Relaxed surfaces of Hf3AgCu2 (Fd-3m)

Miller indices refer to the conventional cell with roughly a = 11.9 Å. A slab's termination, or an adsorbate's site, needn't be the most stable one. Unless it was free, the lattice is the bulk crystal's, which may come from another functional.

A (111) slab (16 Ag, 32 Cu and 48 Hf atoms), relaxed in r2SCAN with the first 34 atoms held:
96
Lattice="8.4261 0 0 0 14.5944 0 0 0 28.7598" pbc="T T F"
Cu 6.32 1.939 12.916
Cu 4.839 4.503 12.916
Cu 7.8 4.503 12.916
Cu 2.107 9.236 12.916
Cu 0.626 11.801 12.916
Cu 3.587 11.801 12.916
Hf 2.107 4.197 13.132
Hf 0.475 7.023 13.132
Hf 3.738 7.023 13.132
Hf 6.32 11.494 13.132
Hf 4.688 14.32 13.132
Hf 7.951 14.32 13.132
Cu 2.107 1.216 13.427
Cu 6.32 8.513 13.427
Ag 0 2.432 14.38
Ag 4.213 2.432 14.38
Ag 6.32 6.081 14.38
Ag 0 9.73 14.38
Ag 4.213 9.73 14.38
Ag 2.107 13.378 14.38
Cu 6.32 3.649 15.333
Cu 2.107 10.946 15.333
Hf 6.32 0.668 15.628
Hf 0.475 5.139 15.628
Hf 3.738 5.139 15.628
Hf 2.107 7.965 15.628
Hf 4.688 12.436 15.628
Hf 7.951 12.436 15.628
Cu 0.626 0.362 15.844
Cu 3.587 0.362 15.844
Cu 2.107 2.926 15.844
Cu 4.839 7.659 15.844
Cu 7.8 7.659 15.844
Cu 6.32 10.223 15.844
Ag 4.226 4.807 7.565
Ag 8.413 4.807 7.565
Ag 2.107 8.596 7.591
Cu 2.107 6.094 8.437
Cu 6.32 13.39 8.539
Hf 2.107 3.061 8.92
Hf 4.682 7.612 8.924
Hf 7.957 7.612 8.924
Hf 0.529 0.266 8.966
Hf 3.684 0.266 8.966
Cu 4.937 2.704 9.012
Cu 7.702 2.704 9.012
Cu 6.32 5.362 9.025
Cu 0.612 10.245 9.004
Cu 3.601 10.245 9.004
Hf 6.32 10.365 8.978
Cu 2.107 12.58 9.028
Hf 6.32 0.661 10.423
Hf 0.487 5.139 10.417
Hf 3.726 5.139 10.417
Hf 2.107 7.936 10.427
Hf 4.71 12.456 10.429
Hf 7.929 12.456 10.429
Ag 6.32 3.658 10.979
Ag 2.107 10.936 10.987
Hf 0.456 2.17 11.417
Hf 3.757 2.17 11.417
Hf 6.32 6.624 11.413
Hf 4.639 9.481 11.417
Hf 8 9.481 11.417
Hf 2.107 13.869 11.431
Hf 6.32 5.579 17.338
Hf 0.44 9.996 17.338
Hf 3.773 9.996 17.338
Hf 4.667 2.681 17.354
Hf 7.972 2.681 17.354
Hf 2.107 12.843 17.35
Ag 2.107 1.209 17.759
Ag 6.32 8.52 17.785
Hf 2.107 4.19 18.292
Hf 4.701 14.311 18.311
Hf 7.938 14.311 18.311
Hf 0.488 7.01 18.364
Hf 3.725 7.01 18.364
Hf 6.32 11.527 18.392
Cu 0.674 2.039 19.715
Cu 3.539 2.039 19.715
Cu 2.107 14.157 19.718
Hf 6.32 1.789 19.829
Hf 4.714 4.552 19.816
Hf 7.925 4.552 19.816
Cu 6.32 6.841 19.757
Hf 2.107 9.112 19.806
Cu 4.872 9.358 19.764
Cu 7.768 9.358 19.764
Hf 0.512 11.896 19.843
Hf 3.701 11.896 19.843
Cu 6.32 13.483 20.249
Cu 2.107 5.952 20.267
Ag 0.037 7.273 21.214
Ag 4.176 7.273 21.214
Ag 6.32 11.015 21.22

A (111) slab (8 Ag, 16 Cu and 24 Hf atoms), relaxed in r2SCAN with the first 20 atoms held:
48
Lattice="8.4261 0 0 -4.2131 7.2972 0 0 0 27.8067" pbc="T T F"
Hf -0.475 2.158 11.412
Hf 4.688 2.158 11.412
Hf 2.107 6.629 11.412
Cu 2.107 1.939 12.916
Cu 0.626 4.503 12.916
Cu 3.587 4.503 12.916
Hf -2.107 4.197 13.132
Hf -3.738 7.023 13.132
Hf -0.475 7.023 13.132
Cu 6.32 1.216 13.427
Ag 0 2.432 14.38
Ag 4.213 2.432 14.38
Ag 2.107 6.081 14.38
Cu 2.107 3.649 15.333
Hf 2.107 0.668 15.628
Hf -0.475 5.139 15.628
Hf 4.688 5.139 15.628
Cu 4.839 0.362 15.844
Cu 7.8 0.362 15.844
Cu 6.32 2.926 15.844
Ag 2.107 1.232 7.515
Ag 0.014 4.857 7.515
Ag 4.199 4.857 7.515
Cu -2.107 6.081 8.455
Hf 4.709 0.286 8.893
Hf 7.931 0.286 8.893
Hf 6.32 3.076 8.893
Cu 0.657 2.811 9.024
Cu 3.557 2.811 9.024
Cu 2.107 5.323 9.024
Hf 2.107 0.664 10.414
Hf -0.478 5.141 10.414
Hf 4.691 5.141 10.414
Ag 2.107 3.649 10.991
Hf 0.433 2.683 17.33
Hf 3.78 2.683 17.33
Hf 2.107 5.581 17.33
Ag 6.32 1.216 17.772
Hf -2.107 4.218 18.325
Hf -3.72 7.013 18.325
Hf -0.493 7.013 18.325
Cu -0.671 2.045 19.726
Cu 4.884 2.045 19.726
Cu 2.107 6.856 19.726
Hf 2.107 1.806 19.769
Hf 0.511 4.57 19.769
Hf 3.702 4.57 19.769
Cu -2.107 6.081 20.208

A (110) slab (12 Ag, 24 Cu and 36 Hf atoms), relaxed in r2SCAN with the first 24 atoms held:
72
Lattice="8.4261 0 0 0 11.9163 0 0 0 26.1588" pbc="T T F"
Cu 6.32 0.443 11.713
Cu 2.107 11.474 11.713
Hf 0.475 4.469 11.864
Hf 3.738 4.469 11.864
Hf 4.688 7.448 11.864
Hf 7.951 7.448 11.864
Ag 6.32 2.979 12.339
Ag 2.107 8.937 12.339
Hf 0.475 1.49 12.814
Hf 3.738 1.49 12.814
Hf 4.688 10.427 12.814
Hf 7.951 10.427 12.814
Cu 6.32 5.515 12.965
Cu 2.107 6.401 12.965
Hf 6.32 0.818 14.446
Cu 4.839 3.422 14.446
Cu 7.8 3.422 14.446
Hf 2.107 3.797 14.446
Ag 0 5.958 14.446
Ag 4.213 5.958 14.446
Hf 6.32 8.119 14.446
Cu 0.626 8.494 14.446
Cu 3.587 8.494 14.446
Hf 2.107 11.099 14.446
Cu 6.32 5.522 7.69
Cu 2.107 6.395 7.69
Hf 0.352 1.49 7.865
Hf 3.861 1.49 7.865
Ag 6.32 2.987 7.942
Ag 2.107 8.929 7.942
Hf 4.565 10.426 7.865
Hf 8.074 10.426 7.865
Cu 6.32 0.417 8.667
Hf 0.502 4.44 8.653
Hf 3.711 4.44 8.653
Hf 4.715 7.476 8.653
Hf 7.924 7.476 8.653
Cu 2.107 11.499 8.667
Hf 2.107 2.195 10.221
Cu 4.931 2.516 10.213
Cu 7.708 2.516 10.213
Hf 6.32 5.103 10.194
Hf 2.107 6.814 10.194
Cu 0.718 9.4 10.213
Cu 3.495 9.4 10.213
Hf 6.32 9.721 10.221
Ag 0 0 10.264
Ag 4.213 0 10.264
Cu 6.32 5.498 15.895
Cu 2.107 6.418 15.895
Hf 0.493 1.496 16.137
Hf 3.72 1.496 16.137
Hf 4.706 10.42 16.137
Hf 7.933 10.42 16.137
Ag 6.32 3 16.519
Ag 2.107 8.917 16.519
Hf 0.497 4.496 17.02
Hf 3.716 4.496 17.02
Hf 4.71 7.421 17.02
Hf 7.93 7.421 17.02
Cu 6.32 0.458 17.215
Cu 2.107 11.459 17.215
Hf 2.107 2.362 18.535
Hf 6.32 5.244 18.514
Hf 2.107 6.673 18.514
Hf 6.32 9.555 18.535
Cu 4.843 2.6 18.562
Cu 7.797 2.6 18.562
Cu 0.63 9.317 18.562
Cu 3.584 9.317 18.562
Ag 0 0 18.736
Ag 4.213 0 18.736

A (311) slab (12 Ag, 24 Cu and 36 Hf atoms), relaxed in r2SCAN with the first 26 atoms held:
72
Lattice="8.4261 0 0 -4.2131 13.9731 0 0 0 25.6202" pbc="T T F"
Hf 2.107 11.084 10.934
Ag -2.107 13.338 11.093
Hf 6.32 1.619 11.251
Cu 0.626 1.459 11.591
Cu 3.587 1.459 11.591
Hf -0.475 4.24 11.745
Hf 4.688 4.24 11.745
Hf 2.107 6.003 11.833
Cu -2.107 9.012 11.858
Hf 0.475 13.132 12.643
Hf 3.738 13.132 12.643
Cu 2.107 8.634 12.659
Ag 2.107 3.176 12.889
Ag 0 10.162 12.889
Ag 4.213 10.162 12.889
Hf -0.475 7.192 13.136
Hf 4.688 7.192 13.136
Cu -2.107 11.69 13.12
Hf 2.107 0.349 13.946
Cu 2.107 11.312 13.921
Hf -0.475 2.111 14.034
Hf 4.688 2.111 14.034
Cu 0.626 4.892 14.188
Cu 3.587 4.892 14.188
Hf 6.32 4.732 14.527
Ag 2.107 6.987 14.686
Ag 6.32 5.729 7.545
Hf 2.107 8.077 8.043
Cu -0.605 7.836 8.09
Cu 4.818 7.836 8.09
Hf 0.522 10.648 8.268
Hf 3.691 10.648 8.268
Hf -2.107 12.48 8.449
Cu 6.32 1.477 8.55
Ag -2.107 9.65 9.118
Cu 2.107 1.063 9.243
Ag 0.083 2.596 9.188
Ag 4.13 2.596 9.188
Hf 0.488 5.591 9.174
Hf 3.725 5.591 9.174
Cu 6.32 3.992 9.516
Hf 0.501 13.509 9.55
Hf 3.712 13.509 9.55
Cu 2.107 3.709 10.332
Hf 6.32 6.622 10.333
Hf 0.359 8.505 10.483
Hf 3.854 8.505 10.483
Cu -0.651 11.247 10.626
Cu 4.864 11.247 10.626
Hf -2.107 9.251 14.84
Cu 0.647 9.074 15.153
Cu 3.566 9.074 15.153
Hf -0.356 11.822 15.309
Hf 4.569 11.822 15.309
Cu 2.107 2.665 15.439
Hf 2.107 13.709 15.409
Hf -0.504 6.808 16.228
Hf 4.717 6.808 16.228
Cu 6.32 2.298 16.259
Cu 2.107 5.263 16.519
Hf 0.499 0.767 16.588
Hf 3.714 0.767 16.588
Ag 0.067 3.736 16.587
Ag 4.146 3.736 16.587
Ag 2.107 10.65 16.676
Cu 6.32 4.876 17.233
Hf 2.107 7.817 17.329
Hf -0.528 9.661 17.502
Hf 4.741 9.661 17.502
Cu 0.683 12.56 17.602
Cu 3.53 12.56 17.602
Hf -2.107 12.244 17.738

A (100) slab (8 Ag, 16 Cu and 24 Hf atoms), relaxed in r2SCAN with the first 19 atoms held:
48
Lattice="8.4261 0 0 0 8.4261 0 0 0 26.2446" pbc="T T F"
Cu 2.107 2.733 10.854
Cu 2.107 5.693 10.854
Ag 0 4.213 11.297
Ag 4.213 4.213 11.297
Cu 6.32 2.733 11.74
Cu 6.32 5.693 11.74
Hf 6.32 0 12.115
Hf 0.475 1.632 12.786
Hf 3.738 1.632 12.786
Hf 0.475 6.795 12.786
Hf 3.738 6.795 12.786
Hf 2.107 4.213 13.458
Cu 4.839 4.213 13.833
Cu 7.8 4.213 13.833
Ag 6.32 2.107 14.276
Ag 6.32 6.32 14.276
Cu 4.839 0 14.719
Cu 7.8 0 14.719
Hf 2.107 0 15.094
Hf 6.32 0 7.985
Cu 0.666 0 8.069
Cu 3.547 0 8.069
Ag 2.107 2.157 8.222
Ag 2.107 6.269 8.222
Cu 0.641 4.213 8.836
Cu 3.572 4.213 8.836
Hf 6.32 4.213 9.079
Hf 4.694 1.703 9.816
Hf 7.945 1.703 9.816
Hf 4.694 6.723 9.816
Hf 7.945 6.723 9.816
Hf 2.107 0 10.466
Hf 0.457 2.535 15.719
Hf 3.756 2.535 15.719
Hf 0.457 5.891 15.719
Hf 3.756 5.891 15.719
Hf 6.32 4.213 16.411
Cu 6.32 1.401 16.792
Cu 6.32 7.026 16.792
Ag 4.221 0 17.406
Ag 8.418 0 17.406
Cu 2.107 1.516 17.67
Cu 2.107 6.91 17.67
Hf 2.107 4.213 17.827
Hf 4.694 2.694 18.526
Hf 7.946 2.694 18.526
Hf 4.694 5.732 18.526
Hf 7.946 5.732 18.526

A (331) slab (16 Ag, 32 Cu and 48 Hf atoms), relaxed in r2SCAN with the first 41 atoms held:
96
Lattice="8.4261 0 0 4.2131 18.3643 0 0 0 25.9904" pbc="T T F"
Cu 4.839 3.435 11.046
Cu 7.8 3.435 11.046
Hf 2.107 3.07 11.132
Hf 3.738 14.607 11.065
Hf 8.901 14.607 11.065
Hf 4.688 8.59 11.508
Hf 7.951 8.59 11.508
Ag 4.213 0.967 11.628
Ag 8.426 0.967 11.628
Ag 10.533 10.149 11.628
Hf 4.688 11.707 11.749
Hf 7.951 11.707 11.749
Hf 10.533 17.227 12.124
Hf 3.738 5.69 12.191
Hf 8.901 5.69 12.191
Cu 4.839 16.862 12.21
Cu 7.8 16.862 12.21
Cu 2.107 7.824 12.82
Hf 6.32 14.328 12.808
Cu 6.32 1.737 12.968
Ag 6.32 4.349 12.995
Cu 6.32 6.962 13.023
Cu 2.107 0.875 13.171
Hf 10.533 12.736 13.183
Hf 3.738 3.009 13.799
Hf 8.901 3.009 13.799
Cu 3.587 10.201 13.78
Cu 9.052 10.201 13.78
Hf 6.32 9.836 13.866
Hf 3.738 15.356 14.242
Hf 8.901 15.356 14.242
Ag 4.213 7.732 14.362
Ag 8.426 7.732 14.362
Ag 6.32 16.914 14.362
Hf 4.688 0.109 14.483
Hf 7.951 0.109 14.483
Cu 4.839 5.264 14.944
Cu 7.8 5.264 14.944
Hf 2.107 5.629 14.858
Hf 4.688 12.456 14.925
Hf 7.951 12.456 14.925
Ag 10.533 9.259 7.596
Cu 2.107 6.647 7.695
Cu 6.32 5.733 7.928
Hf 6.32 17.59 8.001
Hf 4.703 7.829 8.495
Hf 7.936 7.829 8.495
Hf 10.533 14.779 8.531
Cu 4.849 15.058 8.469
Cu 7.79 15.058 8.469
Hf 0.463 1.754 8.825
Hf 3.75 1.754 8.825
Ag 6.32 3.311 8.761
Ag 4.209 12.547 8.808
Ag 8.43 12.547 8.808
Hf 3.714 4.906 9.086
Hf 8.926 4.906 9.086
Cu 3.608 10.127 9.534
Cu 9.032 10.127 9.534
Hf 6.32 10.394 9.482
Hf 8.96 17.27 9.47
Hf 12.105 17.27 9.47
Cu 6.32 1.063 10.047
Hf 2.107 7.556 10.056
Cu 6.32 13.35 10.194
Ag 6.32 15.985 10.341
Cu 2.107 0.227 10.357
Cu 10.533 12.453 10.407
Hf 6.32 5.885 10.454
Hf 6.32 2.853 15.532
Cu 2.107 8.476 15.63
Ag 10.533 11.081 15.65
Cu 6.32 14.603 15.575
Cu 10.533 13.717 15.798
Hf 2.107 1.148 15.898
Cu 6.32 7.647 15.944
Hf 4.747 9.804 16.527
Hf 7.892 9.804 16.527
Hf 10.533 16.697 16.476
Cu 4.918 17.029 16.514
Cu 7.721 17.029 16.514
Hf 3.709 3.784 16.918
Hf 8.93 3.784 16.918
Ag 6.32 5.401 17.228
Hf 3.751 6.947 17.161
Hf 8.888 6.947 17.161
Ag 4.211 14.566 17.153
Ag 8.428 14.566 17.153
Hf 4.716 0.905 17.453
Hf 7.923 0.905 17.453
Cu 3.577 12.038 17.508
Cu 9.062 12.038 17.508
Hf 6.32 12.302 17.453
Hf 10.533 9.478 17.983
Cu 6.32 2.986 18.07
Cu 2.107 1.976 18.266
